Relaxed surfaces of Zn4CdHg3PbSn3O16 (P1)

Miller indices refer to the conventional cell with roughly a = 6.4 Å, b = 6.4 Å, c = 9.0 Å, alpha = 89.9°, beta = 89.5°, gamma = 89.9°. A slab's termination, or an adsorbate's site, needn't be the most stable one. Unless it was free, the lattice is the bulk crystal's, which may come from another functional.

A (001) slab (4 Cd, 12 Hg, 64 O, 4 Pb, 12 Sn and 16 Zn atoms), relaxed in r2SCAN with the first 58 atoms held:
112
Lattice="9.0418 0 0 -0.0469 9.0583 0 0 0 32.4893" pbc="T T F"
Cd -0.011 2.273 11.667
Cd 4.486 6.802 11.667
O 5.447 1.247 12.646
O 3.503 3.23 12.632
O 0.903 5.777 12.646
O 8 7.759 12.632
Sn 3.337 1.191 12.784
Zn 5.556 3.516 12.782
Sn 7.835 5.72 12.784
Zn 1.012 8.045 12.782
O 1.295 1.058 12.904
O 7.782 3.615 12.882
O 5.792 5.587 12.904
O 3.238 8.144 12.882
Hg 6.853 0.024 13.907
Hg 2.309 4.553 13.907
O 3.265 1.035 14.867
O 5.74 3.568 14.873
O 7.762 5.564 14.867
O 1.195 8.097 14.873
Zn 1.097 1.107 15.055
Pb 7.864 3.362 15.072
Zn 5.595 5.636 15.055
Pb 3.319 7.892 15.072
O 8.08 1.24 15.265
O 1.024 3.283 15.279
O 3.536 5.769 15.265
O 5.521 7.812 15.279
Hg 4.54 2.324 16.245
Hg -0.005 6.853 16.245
O 1.036 1.315 17.194
O 5.533 5.844 17.194
O 8.13 3.247 17.257
O 3.586 7.777 17.257
Zn 8.016 1.059 17.38
Sn 1.185 3.354 17.36
Zn 3.472 5.588 17.38
Sn 5.683 7.883 17.36
O 5.783 0.929 17.52
O 3.221 3.525 17.527
O 1.238 5.458 17.52
O 7.719 8.054 17.527
Hg 6.701 4.522 18.475
Hg 2.157 9.051 18.475
O 1.228 3.549 19.441
O 5.726 8.078 19.441
O 7.762 0.982 19.494
O 3.218 5.511 19.494
Sn 5.723 1.125 19.605
Zn 3.478 3.439 19.597
Sn 1.178 5.654 19.605
Zn 7.975 7.968 19.597
O 3.62 1.207 19.749
O 5.544 3.163 19.742
O 8.118 5.736 19.749
O 0.999 7.693 19.742
Cd 0.031 2.214 20.702
Cd 4.528 6.744 20.702
O 7.45 8.351 7.628
Hg 8.748 6.875 7.89
O 8.199 3.206 8.001
O 5.598 5.951 8.244
O 3.62 7.589 8.182
Zn 7.826 1.257 8.384
O 3.058 3.667 8.384
O 1.065 5.523 8.449
Sn 5.587 7.949 8.428
O 5.694 0.936 8.51
O 0.861 1.347 8.459
Sn 1.101 3.356 8.475
Zn 3.663 5.542 8.513
Hg 2.281 9.042 8.623
Hg 6.819 4.391 9.274
O 7.681 1.056 10.45
Zn 3.425 3.432 10.524
O 1.167 3.672 10.48
O 3.162 5.554 10.499
O 5.843 8.099 10.454
Sn 5.613 1.212 10.552
Sn 1.134 5.776 10.602
O 0.906 7.789 10.576
O 3.549 1.245 10.702
O 5.501 3.263 10.661
O 8.057 5.78 10.699
Zn 7.974 8.141 10.714
O 5.518 1.19 21.69
O 3.615 3.185 21.738
Zn 5.638 3.508 21.665
O 0.967 5.688 21.686
O 8.042 7.724 21.703
Sn 3.411 1.134 21.798
Sn 7.909 5.676 21.84
Zn 1.057 7.971 21.849
O 1.374 1.002 21.879
O 7.727 3.535 21.931
O 5.847 5.501 21.933
O 3.286 8.103 21.897
Hg 6.742 8.858 23.149
Hg 2.219 4.379 23.154
Zn 0.973 1.039 23.915
O 3.407 1.031 23.92
O 7.83 5.513 23.886
O 1.33 8.16 23.981
Pb 8.024 3.382 24.127
O 3.691 5.632 24.135
Zn 5.71 5.688 24.056
Pb 3.347 7.715 24.052
O 8.041 1.276 24.17
O 1.045 2.996 24.366
O 5.415 7.657 24.419
Hg 4.71 2.406 24.545
O 6.038 3.821 24.934

A (001) slab (2 Cd, 6 Hg, 32 O, 2 Pb, 6 Sn and 8 Zn atoms), relaxed in r2SCAN with the first 28 atoms held:
56
Lattice="6.3828 0 0 0.0118 6.416 0 0 0 31.5397" pbc="T T F"
O 1.623 0.209 11.682
O 1.659 2.986 11.696
Sn 3.186 1.529 11.834
Zn 6.356 1.465 11.833
O 4.717 2.975 11.933
O 4.72 0.174 11.955
Hg 1.537 4.846 12.958
O 3.348 1.588 13.917
O 6.19 1.559 13.923
Pb 4.839 3.211 14.123
Zn 4.836 6.415 14.106
O 3.343 4.829 14.33
O 6.192 4.86 14.316
Hg 1.535 1.583 15.295
O 4.732 6.224 16.245
O 4.732 3.481 16.307
Sn 3.179 4.894 16.411
Zn 6.366 4.942 16.43
O 1.649 3.449 16.57
O 1.624 6.218 16.577
Hg 4.835 1.569 17.525
O 0.217 4.816 18.545
O 3.011 4.787 18.491
Zn 1.492 0.045 18.648
Sn 1.552 3.268 18.655
O 0.232 1.705 18.792
O 2.976 1.718 18.799
Cd 4.802 4.877 19.752
O 4.82 3.686 7.245
O 1.672 3.489 7.547
O 1.651 6.145 7.506
O 4.826 6.131 7.529
Zn 0.057 4.896 7.581
Sn 3.217 4.889 7.623
Hg 4.811 1.72 7.733
Zn 1.461 0.067 9.583
Sn 1.544 3.14 9.611
O 3.004 4.69 9.617
O 0.283 4.77 9.617
O 0.161 1.647 9.721
O 2.968 1.613 9.753
Cd 4.846 4.817 10.732
Zn 6.282 1.547 20.715
O 1.663 3.084 20.747
O 1.556 0.332 20.789
Sn 3.17 1.618 20.853
O 4.719 0.271 21.025
O 4.779 2.982 21.092
Hg 1.597 4.884 22.143
O 3.173 1.605 22.973
Zn 4.705 6.388 23.105
Pb 4.727 3.379 23.334
O 6.133 4.991 23.298
O 3.344 5.012 23.482
Hg 1.272 1.409 23.603
O 5.699 1.467 23.976

A (110) slab (3 Cd, 9 Hg, 48 O, 3 Pb, 9 Sn and 12 Zn atoms), relaxed in r2SCAN with the first 30 atoms held:
84
Lattice="9.0349 0 0 -0.0418 9.0417 0 0 0 28.006" pbc="T T F"
Hg 7.877 2.183 11.738
Hg 3.388 6.854 11.739
O 2.473 1.288 12.742
O 4.377 3.289 12.706
O 6.842 5.747 12.682
O 8.823 7.799 12.717
Zn 4.545 1.041 12.815
Zn 6.732 7.973 12.782
Sn 2.298 3.323 12.914
Pb -0.001 5.676 12.921
O 0.217 3.475 12.999
O 2.185 5.419 13.021
O 6.616 0.984 13.069
O 4.659 8.017 13.089
Cd 5.641 4.493 14.032
Hg 1.163 9.005 13.951
O 4.711 0.899 15.046
O 2.144 3.472 14.954
O 0.207 5.46 15.042
Sn 6.781 1.15 15.107
Sn 4.536 7.838 15.129
O 6.61 8.081 15.051
O 8.864 1.232 15.25
O 6.892 3.193 15.24
Zn 0.007 3.4 15.176
Zn 2.322 5.534 15.209
O 4.436 5.798 15.272
O 2.453 7.768 15.338
Hg 3.439 2.31 16.268
Hg 7.886 6.681 16.267
O 1.923 0.676 7.57
Hg 3.304 2.077 7.922
O 6.758 1.352 8.196
O 8.714 3.118 8.169
O 4.208 7.813 8.233
O 2.527 5.86 8.27
Pb 8.803 0.984 8.371
Zn 6.736 3.392 8.474
O 4.574 3.482 8.513
Hg 1.062 4.514 8.534
O 6.506 5.396 8.532
Zn 4.58 5.839 8.492
Sn 2.231 7.836 8.482
O 0.176 7.917 8.456
Cd 5.564 8.998 9.46
O 0.221 0.959 10.45
Sn 6.799 5.686 10.538
O 2.113 8.167 10.459
Sn 4.478 3.371 10.64
O 6.552 3.552 10.568
O 4.671 5.453 10.554
O 4.383 1.311 10.68
O 8.85 5.76 10.704
O 6.836 7.741 10.691
Zn 8.984 7.889 10.653
Zn 2.237 1.119 10.811
O 2.424 3.245 10.791
O 6.894 1.198 17.22
Zn 6.827 3.455 17.18
O 4.389 7.795 17.249
O 8.859 3.258 17.336
O 2.422 5.752 17.317
Pb 0.072 1.147 17.424
Zn 4.489 5.562 17.355
O 2.232 0.876 17.477
Sn 2.303 7.778 17.495
O 0.201 8.01 17.469
O 4.833 3.463 17.564
O 6.621 5.43 17.571
Cd 5.619 9.015 18.636
Hg 1.178 4.553 18.992
O 4.682 5.427 19.542
O 2.038 8.119 19.49
Zn 2.554 1.007 19.563
Sn 4.492 3.377 19.55
Sn 6.718 5.773 19.556
Zn 0.003 7.81 19.575
O 0.121 0.936 19.661
O 2.522 3.058 19.72
O 4.541 1.395 19.827
O 8.72 5.816 19.818
O 6.953 7.733 19.753
Hg 7.835 2.335 20.161
O 6.453 3.776 20.339

A (1-10) slab (3 Cd, 9 Hg, 48 O, 3 Pb, 9 Sn and 12 Zn atoms), relaxed in r2SCAN with the first 30 atoms held:
84
Lattice="9.0349 0 0 -0.0593 9.0582 0 0 0 27.8324" pbc="T T F"
Hg 7.827 4.58 11.581
Hg 3.388 0.05 11.731
O 6.842 1.083 12.609
Sn 2.247 3.41 12.726
O 4.326 3.618 12.692
O 2.393 5.514 12.663
Sn 4.476 5.724 12.732
O 8.764 8.136 12.681
Zn 8.992 1.148 12.816
O 2.094 1.37 12.886
O 0.166 3.326 12.879
O 4.599 7.764 12.901
Zn 6.673 8.071 12.855
O 6.551 5.803 12.975
Cd 5.591 2.298 13.903
Hg 1.103 6.908 13.893
O 2.135 3.313 14.823
O 4.61 5.818 14.835
Zn 2.271 1.126 14.95
O 0.156 1.293 14.875
O 6.515 7.795 14.909
Zn 4.444 8.05 14.965
Pb 8.983 3.415 15.08
O 6.791 3.654 15.15
Sn 6.68 5.758 15.086
O 4.385 1.064 15.214
O 8.763 5.616 15.168
O 2.372 8.123 15.212
Hg 7.836 0.074 16.102
Hg 3.338 4.603 16.252
O 4.849 2.891 7.507
Hg 3.599 4.405 7.794
O 6.795 5.405 8.147
O 4.31 8.103 8.085
O 2.556 0.855 8.188
O 8.773 3.7 8.175
O 2.299 5.825 8.242
Sn 4.632 1.052 8.335
O 0.307 7.666 8.296
Zn 6.821 3.452 8.353
Zn 8.715 5.656 8.402
Sn 2.307 7.851 8.398
O 6.631 1.224 8.492
Hg 1.094 2.295 8.469
Cd 5.677 6.73 9.326
O 4.65 1.335 10.342
O 6.482 3.247 10.41
O 0.16 5.829 10.398
O 2.169 7.716 10.398
Zn 2.206 5.535 10.517
Pb 8.958 7.959 10.53
O 8.861 1.057 10.598
Sn 6.801 1.213 10.558
O 6.754 8.155 10.627
O 2.457 3.537 10.669
Zn 4.492 3.46 10.672
O 4.392 5.567 10.69
O 6.786 5.633 17.129
O 2.341 1.002 17.224
Zn 6.674 3.51 17.151
O 8.708 3.595 17.235
O 4.269 8.155 17.226
Sn 4.384 1.222 17.265
Zn 8.977 5.625 17.294
Sn 2.178 7.996 17.25
O 4.7 3.263 17.402
O 2.009 5.946 17.352
O 0.078 7.835 17.376
O 6.545 1.345 17.467
Cd 5.491 6.81 18.459
O 4.567 1.255 19.327
Hg 1.065 2.438 19.285
Zn 2.551 5.732 19.332
O 1.975 7.727 19.405
Sn 6.561 1.12 19.485
Zn 4.404 3.502 19.461
O 8.933 5.811 19.494
Pb 8.912 7.959 19.5
O 2.468 3.793 19.554
O 8.623 1.055 19.687
O 4.447 5.458 19.676
O 6.784 8.179 19.755
Hg 7.591 4.447 19.999
O 6.307 2.963 20.309
